Relaxed structures: P-3m1 La2O2S(01-11) on F-43m CdTe(110)

5 cells of La2O2S(01-11) on 5 of CdTe(110), with [1-213] along [1-1-2]; the film is strained by −0.2% and −3.8% in the plane and +1.8% along its normal. The learned potential PET-MAD placed the film on the substrate, for up to three pairs of terminations. DFT then relaxed up to 6 Å on each side of the interface, with the rest of the substrate held and the rest of the film rigid, and the same atoms of each slab alone.

The interface (50 Cd, 60 La, 60 O, 30 S and 50 Te atoms), relaxed in r2SCAN+rVV10:
250
Lattice="4.6152 6.5269 0 -13.8457 13.0538 0 0 0 53.76" pbc="T T F"
Te -4.618 5.041 6.543
Te -0.002 5.041 6.543
Te -9.233 11.568 6.543
Te -4.618 11.568 6.543
Te -9.233 18.095 6.543
Cd -2.311 3.733 7.349
Cd 2.304 3.733 7.349
Cd -6.927 10.26 7.349
Cd -2.311 10.26 7.349
Cd -6.927 16.787 7.349
Cd -4.616 6.459 8.963
Cd -0.001 6.459 8.963
Cd -9.231 12.986 8.963
Cd -4.616 12.986 8.963
Cd -9.232 19.512 8.963
Te -6.926 8.105 9.091
Te -2.31 8.105 9.091
Te 2.305 8.105 9.091
Te -11.541 14.632 9.091
Te -6.926 14.632 9.091
Cd -2.308 3.264 11.354
Cd 2.308 3.263 11.354
Te -4.615 4.895 11.354
Te 0 4.895 11.354
Cd -6.923 9.79 11.354
Cd -2.308 9.79 11.354
Te -9.23 11.422 11.354
Te -4.615 11.422 11.354
Cd -6.923 16.317 11.354
Te -9.23 17.949 11.354
Cd 0 0 13.661
Cd -4.615 6.527 13.661
Cd 0 6.527 13.661
Te -6.923 8.159 13.661
Te -2.308 8.159 13.661
Te 2.308 8.159 13.661
Cd -9.23 13.054 13.661
Cd -4.615 13.054 13.661
Te -11.538 14.686 13.661
Te -6.923 14.686 13.661
Cd -2.308 3.264 15.969
Cd 2.308 3.263 15.969
Te -4.615 4.895 15.969
Te 0 4.895 15.969
Cd -6.923 9.79 15.969
Cd -2.308 9.79 15.969
Te -9.23 11.422 15.969
Te -4.615 11.422 15.969
Cd -6.923 16.317 15.969
Te -9.23 17.949 15.969
Cd 0 0 18.277
Cd -4.615 6.527 18.277
Cd 0 6.527 18.277
Te -6.923 8.159 18.277
Te -2.308 8.159 18.277
Te 2.308 8.159 18.277
Cd -9.23 13.054 18.277
Cd -4.615 13.054 18.277
Te -11.538 14.686 18.277
Te -6.923 14.686 18.277
Cd -2.308 3.264 20.584
Cd 2.308 3.263 20.584
Te -4.615 4.895 20.584
Te 0 4.895 20.584
Cd -6.923 9.79 20.584
Cd -2.308 9.79 20.584
Te -9.23 11.422 20.584
Te -4.615 11.422 20.584
Cd -6.923 16.317 20.584
Te -9.23 17.949 20.584
Cd 0 0 22.892
Cd -4.615 6.527 22.892
Cd 0 6.527 22.892
Te -6.923 8.159 22.892
Te -2.308 8.159 22.892
Te 2.308 8.159 22.892
Cd -9.23 13.054 22.892
Cd -4.615 13.054 22.892
Te -11.538 14.686 22.892
Te -6.923 14.686 22.892
Cd -2.171 3.365 25.12
Cd -6.721 9.896 25.066
Cd -2.328 9.881 25.089
Te -9.169 11.341 25.124
Cd -6.934 16.351 25.147
Te -4.557 4.852 25.165
Te -9.341 17.859 25.197
Cd 2.174 3.153 25.292
Te -4.546 11.605 25.312
Te 0.077 5.064 25.353
Cd -9.229 13.468 26.867
Te -6.701 8.196 27.237
Cd 0.002 7.181 27.345
Cd 4.284 6.466 27.422
Te -2.471 8.381 27.434
Cd -4.596 6.372 27.523
Te -6.926 14.873 27.49
Te 2.404 8.567 27.594
Cd -4.496 13.416 27.565
Te -11.704 14.484 27.562
O 3.737 5.961 29.565
O -0.021 7.183 29.731
O -11.179 11.257 29.907
S -4.965 5.394 29.969
O -7.564 9.96 30.042
S -4.182 13.166 30.243
O -3.876 8.502 30.283
La 1.466 5.589 30.473
La -2.266 6.904 30.478
La -6.1 8.257 30.507
La -9.773 9.565 30.491
La -8.741 17.351 30.51
La -0.211 1.48 30.746
S -1.224 4.193 30.687
La 0.74 9.233 30.689
La -3.049 10.488 30.845
S -7.838 14.577 30.831
S -11.417 15.97 30.823
La -10.463 13.213 30.899
La -6.8 11.879 30.958
O 2.226 7.593 31.553
O -1.405 8.928 31.588
O -5.277 10.293 31.725
O -9.036 11.562 31.739
O -12.705 12.874 31.657
O 1.198 5.243 32.843
O -2.528 6.498 32.842
O -6.247 7.72 32.858
O -5.277 15.575 32.866
O -8.966 16.965 32.896
La -1.03 4.803 33.633
La -4.725 6.115 33.674
S 0.915 9.916 33.746
La -3.847 13.926 33.683
La -7.538 15.241 33.676
La -11.205 16.564 33.674
S -0.023 2.083 33.804
S -2.771 11.189 33.767
S -6.491 12.489 33.873
S -10.198 13.812 33.866
La 1.962 7.188 33.973
La -1.718 8.467 33.968
La -5.449 9.761 34.007
La -9.162 11.071 34.028
La -12.84 12.406 34.016
O 3.39 5.504 34.813
O -0.282 6.795 34.786
O -3.969 8.067 34.789
O -7.671 9.356 34.801
O -6.754 17.222 34.813
O -1.254 4.353 36.053
O -4.946 5.659 36.053
O -4.023 13.491 36.053
O -7.715 14.796 36.053
O -11.407 16.102 36.053
La 0.211 2.669 36.849
La -3.481 3.974 36.849
La -2.558 11.806 36.849
La -6.25 13.112 36.849
La -9.942 14.417 36.849
S 2.169 7.771 37.014
S -1.523 9.077 37.014
S -5.215 10.382 37.014
S -8.907 11.687 37.014
S -12.599 12.993 37.014
La 3.201 5.043 37.178
La -0.491 6.348 37.178
La -4.183 7.653 37.178
La -7.876 8.959 37.178
La -6.952 16.791 37.178
O 0.974 4.665 37.975
O -2.718 5.971 37.975
O -6.41 7.276 37.975
O -5.487 15.108 37.975
O -9.179 16.414 37.975
O 0.029 2.241 39.233
O -3.663 3.547 39.233
O -2.74 11.379 39.233
O -6.432 12.684 39.233
O -10.124 13.99 39.233
La 2.417 8.389 40.029
La -1.275 9.694 40.029
La -4.967 11 40.029
La -8.659 12.305 40.029
La -12.351 13.611 40.029
S 3.452 5.659 40.194
S -0.24 6.965 40.194
S -3.932 8.27 40.194
S -7.624 9.575 40.194
S -11.316 10.881 40.194
La 0.792 4.236 40.358
La -2.9 5.542 40.358
La -6.592 6.847 40.358
La -5.669 14.679 40.358
La -9.361 15.985 40.358
O -1.435 3.859 41.156
O -5.127 5.164 41.156
O -4.204 12.996 41.156
O -7.896 14.302 41.156
O -11.588 15.607 41.156
O 2.236 7.962 42.413
O -1.456 9.267 42.413
O -5.149 10.572 42.413
O -8.841 11.878 42.413
O -12.533 13.183 42.413
La 3.699 6.274 43.163
La 0.007 7.579 43.163
La -3.685 8.884 43.163
La -7.378 10.19 43.163
La -11.07 11.495 43.163
S 1.04 4.839 43.344
S -2.652 6.145 43.344
S -6.345 7.45 43.344
S -5.422 15.282 43.344
S -9.114 16.588 43.344
La -1.619 3.414 43.551
La -0.696 11.246 43.551
La -4.388 12.551 43.551
La -8.08 13.857 43.551
La -11.772 15.162 43.551
O -0.156 1.724 44.328
O 0.767 9.556 44.328
O -2.926 10.861 44.328
O -6.618 12.167 44.328
O -10.31 13.472 44.328
O 3.498 5.812 45.47
O -0.194 7.118 45.47
O -3.886 8.423 45.47
O -7.578 9.729 45.47
O -11.271 11.034 45.47
La 1.293 5.474 46.258
La -2.399 6.779 46.258
La -6.092 8.084 46.258
La -9.784 9.39 46.258
La -8.861 17.222 46.258
S -1.356 4.074 46.644
S -5.048 5.38 46.644
S -4.125 13.212 46.644
S -7.817 14.517 46.644
S -11.51 15.823 46.644
La -0.366 1.261 46.686
La 0.557 9.093 46.686
La -3.135 10.399 46.686
La -6.827 11.704 46.686
La -10.519 13.009 46.686
O 2.016 7.398 47.281
O -1.676 8.704 47.281
O -5.368 10.009 47.281
O -9.06 11.315 47.281
O -12.752 12.62 47.281

The strained slab of P-3m1 La2O2S(01-11) alone (60 La, 60 O and 30 S atoms), relaxed in r2SCAN+rVV10:
150
Lattice="4.6152 6.5269 0 -13.8457 13.0538 0 0 0 30.72" pbc="T T F"
O 3.642 6.094 6.64
O -0.05 7.4 6.64
O -3.742 8.705 6.64
O -7.435 10.011 6.64
O -11.127 11.316 6.64
S -1.287 4.203 7.32
S -4.979 5.509 7.32
La 1.412 5.708 7.253
La -2.28 7.014 7.253
La -5.972 8.319 7.253
La -9.665 9.625 7.253
S -4.056 13.341 7.32
S -7.748 14.646 7.32
S -11.44 15.952 7.32
La -8.742 17.457 7.253
La -0.242 1.495 7.669
La 0.681 9.328 7.669
La -3.011 10.633 7.669
La -6.703 11.939 7.669
La -10.396 13.244 7.669
O 2.164 7.679 8.463
O -1.528 8.984 8.463
O -5.221 10.29 8.463
O -8.913 11.595 8.463
O -12.605 12.9 8.463
O 1.19 5.227 9.609
O -2.502 6.532 9.609
O -6.194 7.838 9.609
O -5.271 15.67 9.609
O -8.963 16.976 9.609
La -1.04 4.843 10.394
La -4.732 6.149 10.394
La -3.809 13.981 10.394
La -7.502 15.286 10.394
La -11.194 16.592 10.394
S -0.005 2.108 10.598
S 0.918 9.94 10.598
S -2.774 11.245 10.598
S -6.467 12.551 10.598
S -10.159 13.856 10.598
La 1.954 7.203 10.783
La -1.738 8.508 10.783
La -5.43 9.814 10.783
La -9.122 11.119 10.783
La -12.814 12.425 10.783
O 3.417 5.507 11.555
O -0.275 6.812 11.555
O -3.967 8.117 11.555
O -7.66 9.423 11.555
O -11.352 10.728 11.555
O -1.233 4.405 12.806
O -4.925 5.71 12.806
O -4.002 13.542 12.806
O -7.694 14.848 12.806
O -11.386 16.153 12.806
La 0.232 2.72 13.601
La -3.46 4.026 13.601
La -2.537 11.858 13.601
La -6.229 13.163 13.601
La -9.922 14.469 13.601
S 2.19 7.823 13.767
S -1.502 9.128 13.767
S -5.194 10.433 13.767
S -8.886 11.739 13.767
S -12.579 13.044 13.767
La 3.222 5.094 13.931
La -0.47 6.399 13.931
La -4.163 7.705 13.931
La -7.855 9.01 13.931
La -6.932 16.843 13.931
O 0.995 4.717 14.728
O -2.697 6.022 14.728
O -6.389 7.328 14.728
O -5.466 15.16 14.728
O -9.159 16.465 14.728
O 0.05 2.293 15.986
O -3.642 3.598 15.986
O -2.719 11.431 15.986
O -6.411 12.736 15.986
O -10.103 14.041 15.986
La 2.438 8.441 16.782
La -1.254 9.746 16.782
La -4.946 11.051 16.782
La -8.638 12.357 16.782
La -12.331 13.662 16.782
S 3.473 5.711 16.947
S -0.219 7.016 16.947
S -3.911 8.322 16.947
S -7.603 9.627 16.947
S -11.296 10.932 16.947
La 0.813 4.287 17.111
La -2.879 5.593 17.111
La -6.571 6.898 17.111
La -5.649 14.731 17.111
La -9.341 16.036 17.111
O -1.414 3.91 17.909
O -5.106 5.215 17.909
O -4.183 13.048 17.909
O -7.875 14.353 17.909
O -11.567 15.659 17.909
O 2.257 8.013 19.166
O -1.436 9.319 19.166
O -5.128 10.624 19.166
O -8.82 11.929 19.166
O -12.512 13.235 19.166
La 3.72 6.325 19.916
La 0.028 7.63 19.916
La -3.665 8.936 19.916
La -7.357 10.241 19.916
La -11.049 11.546 19.916
S 1.06 4.891 20.097
S -2.632 6.196 20.097
S -6.324 7.501 20.097
S -5.401 15.334 20.097
S -9.093 16.639 20.097
La -1.598 3.465 20.303
La -0.675 11.297 20.303
La -4.367 12.603 20.303
La -8.059 13.908 20.303
La -11.752 15.213 20.303
O -0.136 1.775 21.081
O 0.787 9.607 21.081
O -2.905 10.913 21.081
O -6.597 12.218 21.081
O -10.289 13.523 21.081
O 3.519 5.864 22.222
O -0.173 7.169 22.222
O -3.865 8.475 22.222
O -7.558 9.78 22.222
O -11.25 11.085 22.222
La 1.314 5.525 23.011
La -2.379 6.83 23.011
La -6.071 8.136 23.011
La -9.763 9.441 23.011
La -8.84 17.273 23.011
La -0.345 1.312 23.439
S -1.335 4.126 23.397
S -5.028 5.431 23.397
La 0.578 9.145 23.439
La -3.114 10.45 23.439
La -6.806 11.755 23.439
La -10.498 13.061 23.439
S -4.105 13.263 23.397
S -7.797 14.569 23.397
S -11.489 15.874 23.397
O 2.037 7.45 24.033
O -1.655 8.755 24.033
O -5.347 10.06 24.033
O -9.039 11.366 24.033
O -12.731 12.671 24.033
